Relaxed structures: Fm-3m Al(100) on P4/nmm ThOTe(001)

9 cells of Al(100) on 4 of ThOTe(001), with [01-1] along [100]; the film is strained by −2.1% and −2.1% in the plane and +2.5% along its normal. The learned potential PET-MAD placed the film on the substrate, for up to three pairs of terminations. DFT then relaxed up to 6 Å on each side of the interface, with the rest of the substrate held and the rest of the film rigid, and the same atoms of each slab alone.

The interface (Al54O24Te24Th24), relaxed in r2SCAN+rVV10:
126
Lattice="8.2614 0 0 0 8.2614 0 0 0 48" pbc="T T F"
Te 2.063 0 7.011
Te 6.193 0 7.011
Te 2.063 4.131 7.011
Te 6.193 4.131 7.011
Th 4.127 2.065 8.562
Th 8.258 2.065 8.562
Th 4.127 6.196 8.562
Th 8.258 6.196 8.562
O 0 -0.001 9.804
O 4.131 -0.001 9.804
O 2.065 2.066 9.805
O 6.196 2.066 9.805
O 0 4.13 9.804
O 4.131 4.13 9.804
O 2.065 6.196 9.805
O 6.196 6.196 9.805
Th 2.063 0.001 11.072
Th 6.194 0.001 11.072
Th 2.063 4.132 11.072
Th 6.194 4.132 11.072
Te 0 2.065 12.54
Te 4.131 2.065 12.54
Te 0 6.196 12.54
Te 4.131 6.196 12.54
Te 2.065 0 14.668
Te 6.196 0 14.668
Te 2.065 4.131 14.668
Te 6.196 4.131 14.668
Th 0 2.065 16.156
Th 4.131 2.065 16.156
Th 0 6.196 16.156
Th 4.131 6.196 16.156
O 0 0 17.437
O 4.131 0 17.437
O 2.065 2.065 17.437
O 6.196 2.065 17.437
O 0 4.131 17.437
O 4.131 4.131 17.437
O 2.065 6.196 17.437
O 6.196 6.196 17.437
Th 2.065 0 18.718
Th 6.196 0 18.718
Th 2.065 4.131 18.718
Th 6.196 4.131 18.718
Te 0 2.065 20.206
Te 4.131 2.065 20.206
Te 0 6.196 20.206
Te 4.131 6.196 20.206
Te 2.065 0 22.334
Te 6.196 0 22.334
Te 2.065 4.131 22.334
Te 6.196 4.131 22.334
Th 4.133 2.065 23.782
Th 8.26 2.065 23.783
Th 4.133 6.198 23.783
Th 8.26 6.198 23.783
O 2.063 2.063 25.066
O 6.199 2.063 25.075
O 4.133 4.134 25.066
O 8.259 4.134 25.074
O 2.063 6.199 25.073
O 6.2 6.2 25.082
O 4.134 8.26 25.073
O 8.26 8.26 25.082
Th 2.071 0.004 26.307
Th 6.192 0.005 26.322
Th 2.07 4.128 26.3
Th 6.192 4.129 26.313
Te 0.006 2.075 27.894
Te 4.122 2.076 27.877
Te 0.006 6.19 27.893
Te 4.125 6.189 27.893
Al 0.139 5.893 30.847
Al 0.134 0.383 30.941
Al 2.851 0.378 30.881
Al 5.665 0.373 30.872
Al 0.139 3.157 30.872
Al 2.863 3.175 30.878
Al 5.661 3.178 30.885
Al 2.876 5.892 30.889
Al 5.655 5.886 30.897
Al 1.517 1.772 32.895
Al 4.264 1.768 32.86
Al 7.009 1.771 32.89
Al 1.516 4.52 32.911
Al 4.266 4.52 32.893
Al 7.013 4.52 32.907
Al 1.518 7.283 32.91
Al 4.265 7.284 32.879
Al 7.008 7.281 32.904
Al 0.135 0.395 34.838
Al 2.886 0.393 34.841
Al 5.643 0.392 34.841
Al 0.134 3.147 34.84
Al 2.887 3.151 34.842
Al 5.641 3.151 34.842
Al 0.134 5.901 34.842
Al 2.889 5.899 34.841
Al 5.64 5.899 34.84
Al 1.511 1.771 36.856
Al 4.264 1.771 36.856
Al 7.018 1.771 36.856
Al 1.511 4.525 36.856
Al 4.264 4.525 36.856
Al 7.018 4.525 36.856
Al 1.511 7.279 36.856
Al 4.264 7.279 36.856
Al 7.018 7.279 36.856
Al 0.132 0.393 38.907
Al 2.885 0.393 38.907
Al 5.639 0.393 38.907
Al 0.132 3.147 38.907
Al 2.885 3.147 38.907
Al 5.639 3.147 38.907
Al 0.132 5.901 38.907
Al 2.885 5.901 38.907
Al 5.639 5.901 38.907
Al 1.509 1.769 40.968
Al 4.263 1.769 40.968
Al 7.017 1.769 40.968
Al 1.509 4.522 40.968
Al 4.263 4.522 40.968
Al 7.017 4.522 40.968
Al 1.509 7.276 40.968
Al 4.263 7.276 40.968
Al 7.017 7.276 40.968

The strained slab of Fm-3m Al(100) alone (Al54), relaxed in r2SCAN+rVV10:
54
Lattice="8.2614 0 0 0 8.2614 0 0 0 24" pbc="T T F"
Al 0.135 0.402 7.078
Al 2.889 0.402 7.078
Al 5.643 0.402 7.078
Al 0.135 3.156 7.078
Al 2.889 3.156 7.078
Al 5.643 3.156 7.078
Al 0.135 5.91 7.078
Al 2.889 5.91 7.078
Al 5.643 5.91 7.078
Al 1.512 1.779 9.082
Al 4.266 1.779 9.082
Al 7.02 1.779 9.082
Al 1.512 4.533 9.082
Al 4.266 4.533 9.082
Al 7.02 4.533 9.082
Al 1.512 7.287 9.082
Al 4.266 7.287 9.082
Al 7.02 7.287 9.082
Al 0.135 0.402 11.014
Al 2.889 0.402 11.014
Al 5.643 0.402 11.014
Al 0.135 3.156 11.014
Al 2.889 3.156 11.014
Al 5.643 3.156 11.014
Al 0.135 5.91 11.014
Al 2.889 5.91 11.014
Al 5.643 5.91 11.014
Al 1.512 1.779 13.022
Al 4.266 1.779 13.022
Al 7.02 1.779 13.022
Al 1.512 4.533 13.022
Al 4.266 4.533 13.022
Al 7.02 4.533 13.022
Al 1.512 7.287 13.022
Al 4.266 7.287 13.022
Al 7.02 7.287 13.022
Al 0.133 0.401 15.073
Al 2.887 0.401 15.073
Al 5.641 0.401 15.073
Al 0.133 3.155 15.073
Al 2.887 3.155 15.073
Al 5.641 3.155 15.073
Al 0.133 5.909 15.073
Al 2.887 5.909 15.073
Al 5.641 5.909 15.073
Al 1.511 1.777 17.134
Al 4.265 1.777 17.134
Al 7.019 1.777 17.134
Al 1.511 4.531 17.134
Al 4.265 4.531 17.134
Al 7.019 4.531 17.134
Al 1.511 7.284 17.134
Al 4.265 7.284 17.134
Al 7.019 7.284 17.134
